Relaxed crystal structures

Cu2ZnSnSeS3 (P1), relaxed in r2SCAN:
{"group": "P1", "cell": {"a": 5.49, "b": 5.486, "c": 6.723, "alpha": 114.19, "beta": 114.22, "gamma": 89.86}, "sites": [["Cu", "1a", 0, 0, 0], ["Cu", "1a", 0.2068, 0.736, 0.4709], ["Zn", "1a", 0.4734, 0.5184, 0.9917], ["Sn", "1a", 0.7315, 0.2609, 0.4845], ["Se", "1a", 0.5984, 0.1162, 0.7468], ["S", "1a", 0.1149, 0.6499, 0.7427], ["S", "1a", 0.3368, 0.3843, 0.2272], ["S", "1a", 0.8604, 0.8706, 0.2274]]}

Cu2BeSnS4 (I-42m), relaxed in r2SCAN:
{"group": "I-42m", "cell": {"a": 5.235, "c": 10.715}, "sites": [["Cu", "4d", 0, 0.5, 0.25], ["Be", "2a", 0, 0, 0], ["Sn", "2b", 0, 0, 0.5], ["S", "8i", 0.2243, 0.2243, 0.1254]]}

Cu2BeSnS4 (I-4), relaxed in r2SCAN:
{"group": "I-4", "cell": {"a": 5.308, "c": 10.45}, "sites": [["Cu", "2a", 0, 0, 0], ["Cu", "2c", 0, 0.5, 0.25], ["Be", "2b", 0, 0, 0.5], ["Sn", "2d", 0, 0.5, 0.75], ["S", "8g", 0.2238, 0.2468, 0.3868]]}
